Relaxed surfaces of TaZn10Cu2Al11Pd24 (P-3m1)

Miller indices refer to the conventional cell with roughly a = 8.6 Å, c = 10.6 Å. A slab's termination, or an adsorbate's site, needn't be the most stable one. Unless it was free, the lattice is the bulk crystal's, which may come from another functional.

A (11-20) slab (22 Al, 4 Cu, 48 Pd, 2 Ta and 20 Zn atoms), relaxed in r2SCAN with the first 48 atoms held:
96
Lattice="10.5547 0 0 0 14.9065 0 0 0 21.3774" pbc="T T F"
Al 3.495 1.244 9.598
Zn 8.805 1.245 9.597
Pd 0.901 1.255 9.579
Pd 6.118 1.255 9.579
Zn 0 3.727 9.602
Pd 2.699 3.73 9.607
Al 5.277 3.727 9.602
Pd 7.856 3.723 9.596
Zn 1.75 6.208 9.607
Pd 4.437 6.198 9.624
Al 7.06 6.209 9.605
Pd 9.654 6.198 9.624
Pd 0.901 8.709 9.624
Al 3.495 8.697 9.605
Pd 6.118 8.708 9.624
Zn 8.805 8.698 9.607
Zn 0 11.18 9.602
Pd 2.699 11.183 9.596
Al 5.277 11.18 9.602
Pd 7.856 11.177 9.607
Zn 1.75 13.661 9.597
Pd 4.437 13.651 9.579
Al 7.06 13.662 9.598
Pd 9.654 13.651 9.579
Ta 0 0 11.753
Pd 2.676 0 11.753
Zn 5.277 0 11.753
Pd 7.879 0 11.753
Zn 1.75 2.49 11.753
Pd 4.437 2.51 11.753
Al 7.06 2.488 11.753
Pd 9.654 2.511 11.753
Pd 0.895 4.969 11.753
Al 3.496 4.969 11.753
Pd 6.145 4.969 11.753
Cu 8.769 4.969 11.753
Pd 2.699 7.447 11.753
Zn 0 7.453 11.753
Al 5.277 7.453 11.753
Pd 7.856 7.46 11.753
Cu 1.786 9.938 11.753
Pd 4.409 9.938 11.753
Al 7.059 9.938 11.753
Pd 9.659 9.938 11.753
Pd 0.901 12.396 11.753
Al 3.495 12.418 11.753
Pd 6.118 12.396 11.753
Zn 8.805 12.416 11.753
Zn 8.81 4.994 7.304
Zn 5.277 7.453 7.291
Zn 1.745 9.913 7.304
Zn 0 0 7.367
Al 5.277 0 7.389
Cu 1.774 2.471 7.424
Al 7.047 2.496 7.426
Al 3.5 4.931 7.407
Al 7.054 9.975 7.407
Al 3.508 12.41 7.426
Cu 8.781 12.436 7.424
Pd 7.844 0.027 7.547
Pd 9.633 2.493 7.545
Pd 0.916 4.977 7.521
Ta 0 7.453 7.52
Pd 9.639 9.929 7.521
Pd 0.921 12.414 7.545
Pd 2.711 14.879 7.547
Pd 4.44 2.501 7.556
Pd 6.124 4.957 7.557
Pd 2.676 7.43 7.554
Pd 7.878 7.476 7.554
Pd 4.43 9.95 7.557
Pd 6.115 12.406 7.556
Pd 6.14 1.249 13.806
Pd 2.697 3.723 13.809
Pd 7.835 3.716 13.817
Pd 4.435 6.211 13.796
Pd 9.627 6.227 13.791
Pd 0.928 8.679 13.791
Pd 6.12 8.695 13.796
Pd 2.719 11.191 13.817
Pd 7.857 11.184 13.809
Pd 4.414 13.658 13.806
Al 3.537 1.245 13.927
Pd 0.905 1.254 13.864
Zn 10.526 3.784 13.938
Al 7.066 6.204 13.916
Al 3.489 8.703 13.916
Zn 0.029 11.122 13.938
Al 7.017 13.661 13.927
Pd 9.65 13.652 13.864
Zn 8.802 1.246 14.006
Al 5.273 3.717 13.983
Zn 1.735 6.197 13.99
Zn 8.819 8.709 13.99
Al 5.282 11.189 13.983
Zn 1.753 13.66 14.006

A (11-20) slab (22 Al, 4 Cu, 48 Pd, 2 Ta and 20 Zn atoms), relaxed in r2SCAN with the first 48 atoms held:
96
Lattice="10.5547 0 0 0 14.9065 0 0 0 21.3774" pbc="T T F"
Zn 5.277 7.453 6.041
Zn 0 0 6.117
Al 5.277 0 6.139
Zn 8.81 4.994 6.054
Zn 1.745 9.913 6.054
Cu 1.774 2.471 6.174
Al 7.047 2.496 6.176
Al 3.5 4.931 6.157
Al 7.054 9.975 6.157
Al 3.508 12.41 6.176
Cu 8.781 12.436 6.174
Pd 7.844 0.027 6.297
Pd 4.44 2.501 6.306
Pd 9.633 2.493 6.295
Pd 0.916 4.977 6.271
Pd 6.124 4.957 6.307
Pd 2.676 7.43 6.304
Ta 0 7.453 6.27
Pd 7.878 7.476 6.304
Pd 4.43 9.95 6.307
Pd 9.639 9.929 6.271
Pd 0.921 12.414 6.295
Pd 6.115 12.406 6.306
Pd 2.711 14.879 6.297
Al 3.495 1.244 8.348
Zn 8.805 1.245 8.347
Pd 0.901 1.255 8.329
Pd 6.118 1.255 8.329
Pd 7.856 3.723 8.346
Pd 2.699 11.183 8.346
Zn 1.75 13.661 8.347
Pd 4.437 13.651 8.329
Al 7.06 13.662 8.348
Pd 9.654 13.651 8.329
Zn 0 3.727 8.352
Pd 2.699 3.73 8.357
Al 5.277 3.727 8.352
Zn 1.75 6.208 8.357
Pd 4.437 6.198 8.374
Al 7.06 6.209 8.355
Pd 9.654 6.198 8.374
Pd 0.901 8.709 8.374
Al 3.495 8.697 8.355
Pd 6.118 8.708 8.374
Zn 8.805 8.698 8.357
Zn 0 11.18 8.352
Al 5.277 11.18 8.352
Pd 7.856 11.177 8.357
Pd 7.888 0.007 10.435
Pd 4.419 2.501 10.423
Pd 6.132 4.974 10.434
Pd 4.423 9.932 10.434
Pd 6.136 12.406 10.423
Pd 2.667 14.9 10.435
Zn 5.277 0 10.467
Zn 1.738 2.485 10.493
Al 7.047 2.501 10.508
Pd 9.642 2.502 10.477
Pd 0.896 4.97 10.472
Al 3.503 4.959 10.508
Cu 8.769 4.977 10.493
Pd 2.696 7.431 10.457
Zn 0 7.453 10.491
Al 5.277 7.453 10.513
Pd 7.859 7.475 10.457
Cu 1.785 9.929 10.493
Al 7.052 9.947 10.508
Pd 9.659 9.937 10.472
Pd 0.913 12.405 10.477
Al 3.507 12.406 10.508
Zn 8.816 12.421 10.493
Ta 0 0 10.579
Pd 6.131 1.247 12.525
Pd 2.695 3.712 12.545
Pd 4.435 6.206 12.537
Pd 9.625 6.235 12.527
Pd 0.93 8.671 12.527
Pd 6.12 8.701 12.537
Pd 7.859 11.194 12.545
Pd 4.424 13.66 12.525
Al 3.536 1.24 12.64
Pd 0.909 1.271 12.638
Pd 7.826 3.725 12.553
Al 7.066 6.205 12.631
Al 3.488 8.701 12.631
Pd 2.728 11.182 12.553
Pd 9.646 13.636 12.638
Al 7.018 13.667 12.64
Zn 8.784 1.243 12.74
Al 5.266 3.71 12.701
Zn 10.516 3.793 12.66
Zn 1.736 6.191 12.716
Zn 8.819 8.715 12.716
Zn 0.038 11.113 12.66
Al 5.289 11.196 12.701
Zn 1.771 13.664 12.74

A (11-20) slab (22 Al, 4 Cu, 48 Pd, 2 Ta and 20 Zn atoms), relaxed in r2SCAN with the first 48 atoms held:
96
Lattice="10.5547 0 0 0 14.9065 0 0 0 21.3774" pbc="T T F"
Zn 8.802 1.246 6.121
Al 5.273 3.717 6.145
Zn 1.735 6.197 6.138
Zn 8.819 8.709 6.138
Al 5.282 11.189 6.145
Zn 1.753 13.66 6.121
Al 3.537 1.245 6.201
Zn 10.526 3.784 6.19
Al 7.066 6.204 6.211
Al 3.489 8.703 6.211
Zn 0.029 11.122 6.19
Al 7.017 13.661 6.201
Pd 6.14 1.249 6.321
Pd 0.905 1.254 6.264
Pd 2.697 3.723 6.318
Pd 7.835 3.716 6.311
Pd 4.435 6.211 6.331
Pd 9.627 6.227 6.336
Pd 0.928 8.679 6.336
Pd 6.12 8.695 6.331
Pd 2.719 11.191 6.311
Pd 7.857 11.184 6.318
Pd 4.414 13.658 6.321
Pd 9.65 13.652 6.264
Ta 0 0 8.374
Pd 2.676 0 8.374
Zn 5.277 0 8.374
Pd 7.879 0 8.374
Zn 1.75 2.49 8.374
Pd 4.437 2.51 8.374
Al 7.06 2.488 8.374
Pd 9.654 2.511 8.374
Pd 0.895 4.969 8.374
Al 3.496 4.969 8.374
Pd 6.145 4.969 8.374
Cu 8.769 4.969 8.374
Pd 2.699 7.447 8.374
Zn 0 7.453 8.374
Al 5.277 7.453 8.374
Pd 7.856 7.46 8.374
Cu 1.786 9.938 8.374
Pd 4.409 9.938 8.374
Al 7.059 9.938 8.374
Pd 9.659 9.938 8.374
Pd 0.901 12.396 8.374
Al 3.495 12.418 8.374
Pd 6.118 12.396 8.374
Zn 8.805 12.416 8.374
Zn 8.809 1.247 10.512
Pd 0.921 1.268 10.531
Pd 6.132 1.261 10.462
Pd 2.697 3.719 10.481
Al 5.288 3.732 10.527
Pd 7.873 3.74 10.477
Zn 10.55 3.744 10.506
Zn 1.756 6.195 10.482
Pd 4.439 6.218 10.467
Al 7.069 6.192 10.507
Pd 9.649 6.219 10.487
Pd 0.906 8.688 10.487
Al 3.485 8.714 10.507
Pd 6.116 8.688 10.467
Zn 8.798 8.712 10.482
Zn 0.004 11.162 10.506
Pd 2.682 11.166 10.477
Al 5.267 11.175 10.527
Pd 7.858 11.187 10.481
Pd 4.422 13.645 10.462
Pd 9.633 13.639 10.531
Zn 1.746 13.659 10.512
Al 3.515 1.24 10.553
Al 7.039 13.666 10.553
Pd 2.676 7.423 12.548
Pd 7.879 7.483 12.548
Pd 7.844 0.041 12.567
Pd 4.463 2.503 12.559
Pd 9.648 2.5 12.556
Pd 0.923 4.979 12.584
Pd 6.134 4.965 12.554
Ta 0 7.453 12.596
Pd 4.421 9.942 12.554
Pd 9.631 9.927 12.584
Pd 0.907 12.406 12.556
Pd 6.092 12.404 12.559
Pd 2.711 14.866 12.567
Zn 0 0 12.73
Al 5.277 0 12.697
Cu 1.794 2.476 12.686
Al 7.064 2.502 12.66
Al 3.505 4.93 12.69
Al 7.049 9.976 12.69
Al 3.491 12.404 12.66
Cu 8.761 12.431 12.686
Zn 8.816 4.997 12.805
Zn 5.277 7.453 12.816
Zn 1.738 9.91 12.805

A (11-20) slab with H added as an adsorbate (22 Al, 4 Cu, 1 H, 48 Pd, 2 Ta and 20 Zn atoms), relaxed in r2SCAN with the first 48 atoms held:
97
Lattice="10.5547 0 0 0 14.9065 0 0 0 21.3774" pbc="T T F"
Zn 8.802 1.246 6.121
Al 5.273 3.717 6.145
Zn 1.735 6.197 6.138
Zn 8.819 8.709 6.138
Al 5.282 11.189 6.145
Zn 1.753 13.66 6.121
Al 3.537 1.245 6.201
Zn 10.526 3.784 6.19
Al 7.066 6.204 6.211
Al 3.489 8.703 6.211
Zn 0.029 11.122 6.19
Al 7.017 13.661 6.201
Pd 6.14 1.249 6.321
Pd 0.905 1.254 6.264
Pd 2.697 3.723 6.318
Pd 7.835 3.716 6.311
Pd 4.435 6.211 6.331
Pd 9.627 6.227 6.336
Pd 0.928 8.679 6.336
Pd 6.12 8.695 6.331
Pd 2.719 11.191 6.311
Pd 7.857 11.184 6.318
Pd 4.414 13.658 6.321
Pd 9.65 13.652 6.264
Ta 0 0 8.374
Pd 2.676 0 8.374
Zn 5.277 0 8.374
Pd 7.879 0 8.374
Zn 1.75 2.49 8.374
Pd 4.437 2.51 8.374
Al 7.06 2.488 8.374
Pd 9.654 2.511 8.374
Pd 0.895 4.969 8.374
Al 3.496 4.969 8.374
Pd 6.145 4.969 8.374
Cu 8.769 4.969 8.374
Pd 2.699 7.447 8.374
Zn 0 7.453 8.374
Al 5.277 7.453 8.374
Pd 7.856 7.46 8.374
Cu 1.786 9.938 8.374
Pd 4.409 9.938 8.374
Al 7.059 9.938 8.374
Pd 9.659 9.938 8.374
Pd 0.901 12.396 8.374
Al 3.495 12.418 8.374
Pd 6.118 12.396 8.374
Zn 8.805 12.416 8.374
Pd 0.924 1.273 10.526
Pd 6.128 1.256 10.455
Zn 8.821 1.267 10.53
Pd 2.687 3.718 10.465
Al 5.281 3.732 10.519
Pd 7.876 3.747 10.48
Zn 10.539 3.751 10.484
Zn 1.746 6.188 10.493
Pd 4.435 6.223 10.461
Al 7.063 6.203 10.512
Pd 9.649 6.222 10.497
Pd 0.899 8.693 10.484
Al 3.478 8.711 10.506
Pd 6.112 8.69 10.465
Zn 8.792 8.718 10.479
Zn 0 11.168 10.499
Pd 2.671 11.164 10.475
Al 5.26 11.174 10.523
Pd 7.856 11.194 10.479
Pd 4.422 13.644 10.457
Pd 9.627 13.643 10.523
Zn 1.745 13.66 10.511
Al 3.507 1.242 10.554
Al 7.037 13.669 10.553
Pd 4.446 2.499 12.544
Pd 4.407 9.942 12.549
Pd 7.847 0.06 12.559
Al 7.037 2.505 12.643
Pd 9.635 2.574 12.604
Pd 0.87 4.981 12.608
Pd 6.102 4.969 12.551
Pd 2.66 7.408 12.555
Pd 7.869 7.512 12.553
Ta 10.548 7.491 12.599
Pd 9.622 9.952 12.579
Pd 0.896 12.411 12.554
Al 3.481 12.406 12.646
Pd 6.077 12.413 12.555
Pd 2.706 14.87 12.559
Al 5.27 0.01 12.681
Zn 10.545 0.01 12.71
Cu 1.8 2.486 12.738
Al 3.478 4.922 12.669
Al 7.036 9.992 12.684
Cu 8.743 12.447 12.682
Zn 8.744 5.045 12.769
Zn 5.268 7.46 12.802
Zn 1.729 9.915 12.803
H 0.496 3.375 13.477

A (11-20) slab with H added as an adsorbate (22 Al, 4 Cu, 1 H, 48 Pd, 2 Ta and 20 Zn atoms), relaxed in r2SCAN with the first 48 atoms held:
97
Lattice="10.5547 0 0 0 14.9065 0 0 0 21.3774" pbc="T T F"
Zn 8.802 1.246 6.121
Al 5.273 3.717 6.145
Zn 1.735 6.197 6.138
Zn 8.819 8.709 6.138
Al 5.282 11.189 6.145
Zn 1.753 13.66 6.121
Al 3.537 1.245 6.201
Zn 10.526 3.784 6.19
Al 7.066 6.204 6.211
Al 3.489 8.703 6.211
Zn 0.029 11.122 6.19
Al 7.017 13.661 6.201
Pd 6.14 1.249 6.321
Pd 0.905 1.254 6.264
Pd 2.697 3.723 6.318
Pd 7.835 3.716 6.311
Pd 4.435 6.211 6.331
Pd 9.627 6.227 6.336
Pd 0.928 8.679 6.336
Pd 6.12 8.695 6.331
Pd 2.719 11.191 6.311
Pd 7.857 11.184 6.318
Pd 4.414 13.658 6.321
Pd 9.65 13.652 6.264
Ta 0 0 8.374
Pd 2.676 0 8.374
Zn 5.277 0 8.374
Pd 7.879 0 8.374
Zn 1.75 2.49 8.374
Pd 4.437 2.51 8.374
Al 7.06 2.488 8.374
Pd 9.654 2.511 8.374
Pd 0.895 4.969 8.374
Al 3.496 4.969 8.374
Pd 6.145 4.969 8.374
Cu 8.769 4.969 8.374
Pd 2.699 7.447 8.374
Zn 0 7.453 8.374
Al 5.277 7.453 8.374
Pd 7.856 7.46 8.374
Cu 1.786 9.938 8.374
Pd 4.409 9.938 8.374
Al 7.059 9.938 8.374
Pd 9.659 9.938 8.374
Pd 0.901 12.396 8.374
Al 3.495 12.418 8.374
Pd 6.118 12.396 8.374
Zn 8.805 12.416 8.374
Al 3.52 1.243 10.547
Pd 0.924 1.28 10.523
Pd 6.133 1.264 10.458
Zn 8.812 1.251 10.512
Pd 2.697 3.723 10.48
Al 5.291 3.734 10.523
Pd 7.879 3.742 10.475
Zn -0.001 3.754 10.505
Zn 1.753 6.192 10.476
Pd 4.443 6.215 10.46
Al 7.074 6.188 10.494
Pd 9.655 6.224 10.48
Pd 0.883 8.675 10.494
Al 3.467 8.713 10.496
Pd 6.097 8.689 10.46
Zn 8.794 8.706 10.483
Pd 2.661 11.172 10.481
Al 5.259 11.176 10.52
Pd 7.872 11.178 10.5
Zn 10.553 11.155 10.511
Pd 4.43 13.647 10.458
Pd 9.637 13.64 10.524
Zn 1.753 13.675 10.502
Al 7.042 13.67 10.554
Pd 6.134 4.971 12.549
Pd 2.678 7.407 12.528
Pd 7.853 7.474 12.524
Pd 4.388 9.944 12.547
Pd 0.916 12.439 12.539
Pd 7.839 0.062 12.564
Pd 4.465 2.505 12.554
Pd 9.646 2.519 12.552
Pd 0.933 4.988 12.586
Ta 10.542 7.454 12.638
Pd 9.53 9.984 12.604
Al 3.489 12.42 12.649
Pd 6.078 12.407 12.554
Pd 2.712 14.88 12.562
Al 5.274 0.008 12.69
Zn 10.552 0.025 12.718
Cu 1.797 2.48 12.683
Al 7.061 2.517 12.653
Al 3.513 4.93 12.689
Zn 1.736 9.903 12.735
Al 6.983 9.961 12.68
Cu 8.742 12.487 12.678
Zn 8.823 5.012 12.786
Zn 5.263 7.453 12.814
H 0.065 9.1 13.741

A (11-20) slab with H added as an adsorbate (22 Al, 4 Cu, 1 H, 48 Pd, 2 Ta and 20 Zn atoms), relaxed in r2SCAN with the first 48 atoms held:
97
Lattice="10.5547 0 0 0 14.9065 0 0 0 21.3774" pbc="T T F"
Zn 8.802 1.246 6.121
Al 5.273 3.717 6.145
Zn 1.735 6.197 6.138
Zn 8.819 8.709 6.138
Al 5.282 11.189 6.145
Zn 1.753 13.66 6.121
Al 3.537 1.245 6.201
Zn 10.526 3.784 6.19
Al 7.066 6.204 6.211
Al 3.489 8.703 6.211
Zn 0.029 11.122 6.19
Al 7.017 13.661 6.201
Pd 6.14 1.249 6.321
Pd 0.905 1.254 6.264
Pd 2.697 3.723 6.318
Pd 7.835 3.716 6.311
Pd 4.435 6.211 6.331
Pd 9.627 6.227 6.336
Pd 0.928 8.679 6.336
Pd 6.12 8.695 6.331
Pd 2.719 11.191 6.311
Pd 7.857 11.184 6.318
Pd 4.414 13.658 6.321
Pd 9.65 13.652 6.264
Ta 0 0 8.374
Pd 2.676 0 8.374
Zn 5.277 0 8.374
Pd 7.879 0 8.374
Zn 1.75 2.49 8.374
Pd 4.437 2.51 8.374
Al 7.06 2.488 8.374
Pd 9.654 2.511 8.374
Pd 0.895 4.969 8.374
Al 3.496 4.969 8.374
Pd 6.145 4.969 8.374
Cu 8.769 4.969 8.374
Pd 2.699 7.447 8.374
Zn 0 7.453 8.374
Al 5.277 7.453 8.374
Pd 7.856 7.46 8.374
Cu 1.786 9.938 8.374
Pd 4.409 9.938 8.374
Al 7.059 9.938 8.374
Pd 9.659 9.938 8.374
Pd 0.901 12.396 8.374
Al 3.495 12.418 8.374
Pd 6.118 12.396 8.374
Zn 8.805 12.416 8.374
Al 3.509 1.244 10.548
Pd 0.913 1.276 10.526
Pd 6.123 1.273 10.458
Zn 8.801 1.259 10.513
Pd 2.685 3.718 10.481
Al 5.281 3.742 10.527
Pd 7.867 3.752 10.472
Zn 10.54 3.751 10.501
Zn 1.75 6.195 10.478
Pd 4.426 6.219 10.455
Al 7.056 6.207 10.536
Pd 9.635 6.23 10.486
Pd 0.887 8.69 10.483
Al 3.473 8.717 10.494
Pd 6.125 8.691 10.486
Zn 8.796 8.713 10.469
Pd 2.663 11.17 10.472
Al 5.243 11.186 10.519
Pd 7.858 11.187 10.491
Zn 10.54 11.159 10.529
Pd 9.633 13.647 10.523
Zn 1.742 13.664 10.51
Pd 4.421 13.653 10.456
Al 7.035 13.68 10.549
Pd 2.674 7.428 12.538
Pd 4.373 9.95 12.549
Pd 7.829 0.061 12.562
Pd 4.446 2.506 12.556
Pd 9.631 2.521 12.557
Pd 0.923 4.967 12.583
Pd 6.12 4.961 12.564
Ta 0.031 7.428 12.593
Pd 7.844 7.545 12.575
Al 6.951 10.025 12.632
Pd 9.537 9.954 12.62
Pd 0.896 12.421 12.559
Al 3.475 12.417 12.643
Pd 6.073 12.435 12.554
Pd 2.696 14.872 12.562
Al 5.261 0.02 12.685
Zn 10.54 0.021 12.721
Cu 1.783 2.467 12.685
Al 7.047 2.518 12.652
Al 3.505 4.942 12.683
Cu 8.74 12.47 12.675
Zn 8.806 5.022 12.781
Zn 5.257 7.451 12.791
Zn 1.689 9.913 12.776
H 9.208 8.417 13.66

A (11-20) slab with H added as an adsorbate (22 Al, 4 Cu, 1 H, 48 Pd, 2 Ta and 20 Zn atoms), relaxed in r2SCAN with the first 48 atoms held:
97
Lattice="10.5547 0 0 0 14.9065 0 0 0 21.3774" pbc="T T F"
Zn 8.802 1.246 6.121
Al 5.273 3.717 6.145
Zn 1.735 6.197 6.138
Zn 8.819 8.709 6.138
Al 5.282 11.189 6.145
Zn 1.753 13.66 6.121
Al 3.537 1.245 6.201
Zn 10.526 3.784 6.19
Al 7.066 6.204 6.211
Al 3.489 8.703 6.211
Zn 0.029 11.122 6.19
Al 7.017 13.661 6.201
Pd 6.14 1.249 6.321
Pd 0.905 1.254 6.264
Pd 2.697 3.723 6.318
Pd 7.835 3.716 6.311
Pd 4.435 6.211 6.331
Pd 9.627 6.227 6.336
Pd 0.928 8.679 6.336
Pd 6.12 8.695 6.331
Pd 2.719 11.191 6.311
Pd 7.857 11.184 6.318
Pd 4.414 13.658 6.321
Pd 9.65 13.652 6.264
Ta 0 0 8.374
Pd 2.676 0 8.374
Zn 5.277 0 8.374
Pd 7.879 0 8.374
Zn 1.75 2.49 8.374
Pd 4.437 2.51 8.374
Al 7.06 2.488 8.374
Pd 9.654 2.511 8.374
Pd 0.895 4.969 8.374
Al 3.496 4.969 8.374
Pd 6.145 4.969 8.374
Cu 8.769 4.969 8.374
Pd 2.699 7.447 8.374
Zn 0 7.453 8.374
Al 5.277 7.453 8.374
Pd 7.856 7.46 8.374
Cu 1.786 9.938 8.374
Pd 4.409 9.938 8.374
Al 7.059 9.938 8.374
Pd 9.659 9.938 8.374
Pd 0.901 12.396 8.374
Al 3.495 12.418 8.374
Pd 6.118 12.396 8.374
Zn 8.805 12.416 8.374
Al 3.515 1.25 10.547
Zn 8.806 1.237 10.508
Pd 0.922 1.275 10.525
Pd 6.129 1.252 10.463
Pd 2.693 3.73 10.478
Al 5.283 3.732 10.521
Pd 7.865 3.72 10.465
Zn 10.542 3.748 10.497
Zn 1.743 6.218 10.478
Pd 4.44 6.222 10.461
Al 7.081 6.185 10.5
Pd 9.654 6.214 10.502
Pd 0.901 8.693 10.502
Al 3.473 8.722 10.5
Pd 6.115 8.685 10.461
Zn 8.812 8.689 10.478
Zn 0.012 11.159 10.497
Pd 2.689 11.187 10.465
Al 5.272 11.174 10.521
Pd 7.862 11.177 10.478
Pd 9.633 13.631 10.525
Zn 1.749 13.67 10.508
Pd 4.426 13.655 10.463
Al 7.04 13.657 10.547
Pd 9.641 2.496 12.544
Pd 6.132 4.963 12.545
Pd 2.671 7.433 12.536
Pd 7.884 7.473 12.536
Pd 4.423 9.944 12.545
Pd 0.914 12.411 12.544
Pd 7.843 0.027 12.561
Pd 4.464 2.504 12.557
Pd 0.917 4.993 12.554
Pd 9.638 9.914 12.554
Pd 6.091 12.403 12.557
Pd 2.711 14.879 12.561
Zn 0 0 12.714
Al 5.277 0 12.69
Cu 1.794 2.493 12.677
Al 7.059 2.497 12.653
Al 3.506 4.938 12.681
Al 7.048 9.969 12.681
Al 3.495 12.41 12.653
Cu 8.761 12.414 12.677
Zn 8.805 4.979 12.75
Ta 0 7.453 12.832
Zn 5.277 7.453 12.81
Zn 1.75 9.928 12.75
H 0 7.453 14.598

A (11-20) slab with N added as an adsorbate (22 Al, 4 Cu, 1 N, 48 Pd, 2 Ta and 20 Zn atoms), relaxed in r2SCAN with the first 48 atoms held:
97
Lattice="10.5547 0 0 0 14.9065 0 0 0 21.3774" pbc="T T F"
Zn 8.802 1.246 6.121
Al 5.273 3.717 6.145
Zn 1.735 6.197 6.138
Zn 8.819 8.709 6.138
Al 5.282 11.189 6.145
Zn 1.753 13.66 6.121
Al 3.537 1.245 6.201
Zn 10.526 3.784 6.19
Al 7.066 6.204 6.211
Al 3.489 8.703 6.211
Zn 0.029 11.122 6.19
Al 7.017 13.661 6.201
Pd 6.14 1.249 6.321
Pd 0.905 1.254 6.264
Pd 2.697 3.723 6.318
Pd 7.835 3.716 6.311
Pd 4.435 6.211 6.331
Pd 9.627 6.227 6.336
Pd 0.928 8.679 6.336
Pd 6.12 8.695 6.331
Pd 2.719 11.191 6.311
Pd 7.857 11.184 6.318
Pd 4.414 13.658 6.321
Pd 9.65 13.652 6.264
Ta 0 0 8.374
Pd 2.676 0 8.374
Zn 5.277 0 8.374
Pd 7.879 0 8.374
Zn 1.75 2.49 8.374
Pd 4.437 2.51 8.374
Al 7.06 2.488 8.374
Pd 9.654 2.511 8.374
Pd 0.895 4.969 8.374
Al 3.496 4.969 8.374
Pd 6.145 4.969 8.374
Cu 8.769 4.969 8.374
Pd 2.699 7.447 8.374
Zn 0 7.453 8.374
Al 5.277 7.453 8.374
Pd 7.856 7.46 8.374
Cu 1.786 9.938 8.374
Pd 4.409 9.938 8.374
Al 7.059 9.938 8.374
Pd 9.659 9.938 8.374
Pd 0.901 12.396 8.374
Al 3.495 12.418 8.374
Pd 6.118 12.396 8.374
Zn 8.805 12.416 8.374
Pd 4.437 6.213 10.447
Al 3.513 1.249 10.542
Pd 0.915 1.283 10.522
Pd 6.124 1.273 10.458
Zn 8.806 1.256 10.506
Pd 2.694 3.723 10.484
Al 5.287 3.739 10.52
Pd 7.877 3.74 10.474
Zn 10.55 3.767 10.504
Zn 1.726 6.185 10.485
Al 7.072 6.189 10.49
Pd 9.636 6.23 10.461
Pd 0.889 8.644 10.48
Al 3.459 8.714 10.501
Pd 6.106 8.698 10.456
Zn 8.818 8.725 10.517
Zn 10.548 11.14 10.522
Pd 2.636 11.156 10.51
Al 5.25 11.192 10.499
Pd 7.861 11.205 10.495
Pd 4.414 13.648 10.463
Pd 9.633 13.647 10.519
Zn 1.753 13.679 10.493
Al 7.033 13.691 10.553
Pd 9.638 2.532 12.549
Pd 6.129 4.971 12.55
Pd 2.716 7.35 12.516
Pd 7.847 7.457 12.518
Pd 4.401 9.97 12.526
Pd 6.062 12.429 12.55
Pd 0.887 12.5 12.531
Pd 7.824 0.1 12.566
Pd 4.461 2.508 12.555
Pd 0.938 4.966 12.601
Pd 9.42 10.106 12.634
Pd 2.705 14.895 12.56
Al 5.26 0.014 12.694
Zn 10.531 0.056 12.727
Cu 1.786 2.474 12.682
Al 7.051 2.533 12.665
Al 3.518 4.916 12.69
Al 6.953 9.973 12.658
Al 3.467 12.431 12.655
Cu 8.702 12.562 12.676
Zn 8.817 5 12.77
Zn 5.275 7.456 12.781
Ta 10.551 7.51 12.782
Zn 1.774 9.994 12.835
N 0.365 9.004 13.761

A (11-20) slab with N added as an adsorbate (22 Al, 4 Cu, 1 N, 48 Pd, 2 Ta and 20 Zn atoms), relaxed in r2SCAN with the first 48 atoms held:
97
Lattice="10.5547 0 0 0 14.9065 0 0 0 21.3774" pbc="T T F"
Zn 8.802 1.246 6.121
Al 5.273 3.717 6.145
Zn 1.735 6.197 6.138
Zn 8.819 8.709 6.138
Al 5.282 11.189 6.145
Zn 1.753 13.66 6.121
Al 3.537 1.245 6.201
Zn 10.526 3.784 6.19
Al 7.066 6.204 6.211
Al 3.489 8.703 6.211
Zn 0.029 11.122 6.19
Al 7.017 13.661 6.201
Pd 6.14 1.249 6.321
Pd 0.905 1.254 6.264
Pd 2.697 3.723 6.318
Pd 7.835 3.716 6.311
Pd 4.435 6.211 6.331
Pd 9.627 6.227 6.336
Pd 0.928 8.679 6.336
Pd 6.12 8.695 6.331
Pd 2.719 11.191 6.311
Pd 7.857 11.184 6.318
Pd 4.414 13.658 6.321
Pd 9.65 13.652 6.264
Ta 0 0 8.374
Pd 2.676 0 8.374
Zn 5.277 0 8.374
Pd 7.879 0 8.374
Zn 1.75 2.49 8.374
Pd 4.437 2.51 8.374
Al 7.06 2.488 8.374
Pd 9.654 2.511 8.374
Pd 0.895 4.969 8.374
Al 3.496 4.969 8.374
Pd 6.145 4.969 8.374
Cu 8.769 4.969 8.374
Pd 2.699 7.447 8.374
Zn 0 7.453 8.374
Al 5.277 7.453 8.374
Pd 7.856 7.46 8.374
Cu 1.786 9.938 8.374
Pd 4.409 9.938 8.374
Al 7.059 9.938 8.374
Pd 9.659 9.938 8.374
Pd 0.901 12.396 8.374
Al 3.495 12.418 8.374
Pd 6.118 12.396 8.374
Zn 8.805 12.416 8.374
Al 3.528 1.236 10.542
Pd 6.141 1.248 10.457
Zn 8.819 1.237 10.507
Pd 0.929 1.261 10.52
Zn 0.001 3.739 10.489
Pd 2.703 3.713 10.476
Al 5.304 3.719 10.518
Pd 7.887 3.729 10.477
Zn 1.769 6.212 10.505
Pd 4.455 6.214 10.483
Al 7.111 6.188 10.504
Pd 9.679 6.203 10.467
Pd 0.888 8.656 10.486
Al 3.481 8.687 10.516
Pd 6.133 8.689 10.452
Zn 8.818 8.685 10.475
Zn 0.026 11.143 10.506
Pd 2.676 11.124 10.522
Al 5.284 11.181 10.506
Pd 7.874 11.191 10.465
Pd 4.424 13.63 10.462
Pd 9.656 13.627 10.529
Zn 1.771 13.657 10.492
Al 7.052 13.668 10.547
Pd 9.664 2.495 12.546
Pd 6.186 4.937 12.549
Pd 9.559 9.946 12.542
Pd 4.494 9.954 12.524
Pd 0.927 12.447 12.538
Pd 7.875 0.038 12.564
Pd 4.491 2.472 12.554
Pd 0.938 4.936 12.551
Pd 2.884 7.297 12.594
Pd 7.921 7.493 12.557
Pd 6.111 12.416 12.554
Pd 2.737 14.86 12.555
Zn 0.026 0.023 12.729
Cu 1.819 2.445 12.677
Al 7.084 2.478 12.659
Al 3.552 4.857 12.659
Al 7.063 9.983 12.682
Al 3.516 12.399 12.662
Cu 8.765 12.442 12.672
Al 5.299 14.893 12.694
Zn 8.845 4.989 12.765
Zn 5.399 7.432 12.773
Ta 0.097 7.484 12.802
Zn 1.792 10.007 12.843
N 1.364 8.348 13.787
